Relaxed surfaces of ScLaW2N6 (C2/c)

Miller indices refer to the conventional cell with roughly a = 10.8 Å, b = 9.7 Å, c = 6.1 Å, beta = 107.5°. A slab's termination, or an adsorbate's site, needn't be the most stable one. Unless it was free, the lattice is the bulk crystal's, which may come from another functional.

A (110) slab (4 La, 24 N, 4 Sc and 8 W atoms), relaxed in r2SCAN with the first 22 atoms held:
40
Lattice="5.9593 0 0 1.5814 6.9604 0 0 0 31.1997" pbc="T T F"
N 5.014 5.562 12.084
N 2.527 1.399 12.169
Sc 3.071 6.422 12.699
N 2.247 4.355 12.795
N 5.506 0.128 13.52
W 2.574 2.725 13.456
La 6.051 4.954 14.259
N 4.169 2.755 14.506
N 1.189 2.543 14.73
W 5.554 1.494 14.765
N 3.896 6.452 14.767
N 5.226 0.933 16.432
W 3.568 5.892 16.435
N 1.974 4.842 16.47
N 4.953 4.631 16.694
La 3.071 2.432 16.94
N 2.034 0.298 17.68
W 6.548 4.661 17.744
N 0.916 3.031 18.405
Sc 6.051 0.964 18.501
N 6.595 5.987 19.031
N 4.108 1.824 19.116
N 0.827 0.096 8.357
N 6.319 4.667 9.437
W 1.996 5.75 9.483
N 3.325 4.423 9.666
La 1.247 1.973 9.887
W 4.929 4.338 10.621
N 1.956 6.86 10.954
N 5.186 2.577 11.091
Sc 4.507 0.549 11.768
Sc 4.615 6.837 19.432
N 3.936 4.808 20.109
N 1.207 0.526 20.245
W 4.193 3.048 20.579
La 1.916 5.413 21.313
N 5.797 2.963 21.534
W 1.167 1.636 21.717
N 2.803 2.719 21.763
N 0.754 0.33 22.843

A (22-1) slab (8 La, 48 N, 8 Sc and 16 W atoms), relaxed in r2SCAN:
80
Lattice="7.1378 0 0 -1.8754 12.3203 0 0 0 28.2669" pbc="T T F"
N 0.864 3.01 7.918
N 4.446 4.365 8.145
N 2.856 0.661 8.364
N 1.745 9.242 8.461
N -0.446 6.478 8.585
La 1.596 5.169 8.701
N 4.8 9.379 8.886
W 1.414 11.198 8.978
W 1.507 1.855 9.083
Sc -0.36 8.5 9.138
W 5.115 5.614 9.22
La 4.961 2.363 9.508
N 3.521 6.805 9.466
W 3.263 8.648 9.482
N 0.02 1.07 9.912
N -0.063 10.692 9.9
Sc 5.015 11.32 9.855
N 2.816 11.456 10.036
N 2.343 3.166 10.227
N 5.576 4.516 10.634
N -0.539 8.058 11.184
N 3.05 8.945 11.395
N 1.439 5.738 11.575
W 1.933 3.94 11.932
N 5.201 11.17 11.915
N 5.194 1.811 12.023
N 2.345 0.686 12.118
Sc 0.165 1.05 12.247
La 0.335 10.304 12.262
W 0.089 6.86 12.373
W 3.808 10.186 12.611
Sc 5.588 3.869 12.7
N 0.587 3.077 12.867
N 3.41 4.185 12.914
La 3.559 6.82 12.904
W 3.897 0.877 12.964
N 5.88 5.997 13.264
N 2.487 11.376 13.329
N 0.993 8.032 13.556
N 4.408 9.084 13.885
N 0.09 0.514 14.382
N 3.504 1.567 14.711
N 0.134 10.543 14.938
N 5.755 3.602 15.003
W 0.6 8.721 15.303
La 0.938 2.778 15.363
N 1.088 5.413 15.353
N 3.91 6.521 15.399
Sc 6.047 5.729 15.567
W -1.186 11.733 15.656
W 4.408 2.738 15.894
Sc 4.333 8.548 16.02
La 2.287 11.615 16.004
N 2.152 8.912 16.149
N -0.697 7.788 16.244
W 2.564 5.658 16.335
N 4.559 10.749 16.351
N 3.058 3.86 16.692
N 1.447 0.654 16.872
N 5.037 1.541 17.083
N 6.059 5.082 17.633
N 2.154 6.432 18.04
N -0.194 10.462 18.231
N 4.477 8.528 18.355
Sc 4.744 10.599 18.412
N 2.685 11.226 18.366
W 1.234 0.95 18.785
N 0.976 2.794 18.801
La -0.464 7.236 18.759
W 6.52 3.984 19.047
Sc 4.857 1.098 19.129
W 2.99 7.743 19.184
W 1.208 10.721 19.289
N 6.835 0.22 19.381
La 2.901 4.43 19.566
N 4.943 3.121 19.682
N 2.753 0.356 19.806
N 1.641 8.938 19.902
N 0.052 5.233 20.122
N 3.633 6.588 20.349

A (010) slab (6 La, 36 N, 6 Sc and 12 W atoms), relaxed in r2SCAN:
60
Lattice="5.9593 0 0 -2.7966 10.1398 0 0 0 30.1721" pbc="T T F"
N 1.933 3.584 7.933
N -1.75 6.555 7.933
La 0.092 5.07 8.593
N 2.676 1.04 9.422
W 2.572 2.88 9.417
W 3.57 7.26 9.417
N -2.493 9.1 9.422
Sc 4.469 0 9.804
N 4.303 3.633 9.974
N 1.84 6.507 9.974
N 1.255 3.622 10.606
N -1.071 6.518 10.606
Sc 1.49 0 10.99
N 5.514 1.069 11.247
W -0.391 2.93 11.211
W 0.574 7.21 11.211
N 0.629 9.071 11.247
La 3.071 5.07 12.154
N 2.323 1.403 12.608
N -2.14 8.737 12.608
N -0.807 3.673 12.785
N 0.99 6.467 12.785
La 4.469 0 13.296
W 1.981 2.163 14.184
N 2.027 4.015 14.158
N 4.115 6.125 14.158
W -1.798 7.977 14.184
Sc 0.092 5.07 14.303
N 0.37 1.428 14.903
N -0.187 8.712 14.903
N 3.349 1.428 15.27
N 2.793 8.712 15.27
Sc 3.071 5.07 15.869
W 4.961 2.163 15.988
N -0.952 4.015 16.014
N 1.135 6.125 16.014
W 1.182 7.977 15.988
La 1.49 0 16.877
N 2.173 3.673 17.387
N 3.97 6.467 17.387
N 5.302 1.403 17.564
N 0.84 8.737 17.564
La 0.092 5.07 18.018
N 2.534 1.069 18.925
N -2.351 9.071 18.925
W 2.589 2.93 18.961
W 3.553 7.21 18.961
Sc 4.469 0 19.183
N 4.234 3.622 19.566
N 1.908 6.518 19.566
N 1.323 3.633 20.198
N -1.14 6.507 20.198
Sc 1.49 0 20.369
N 5.656 1.04 20.75
N 0.487 9.1 20.75
W -0.407 2.88 20.755
W 0.59 7.26 20.755
La 3.071 5.07 21.579
N 4.913 3.584 22.239
N 1.23 6.555 22.239
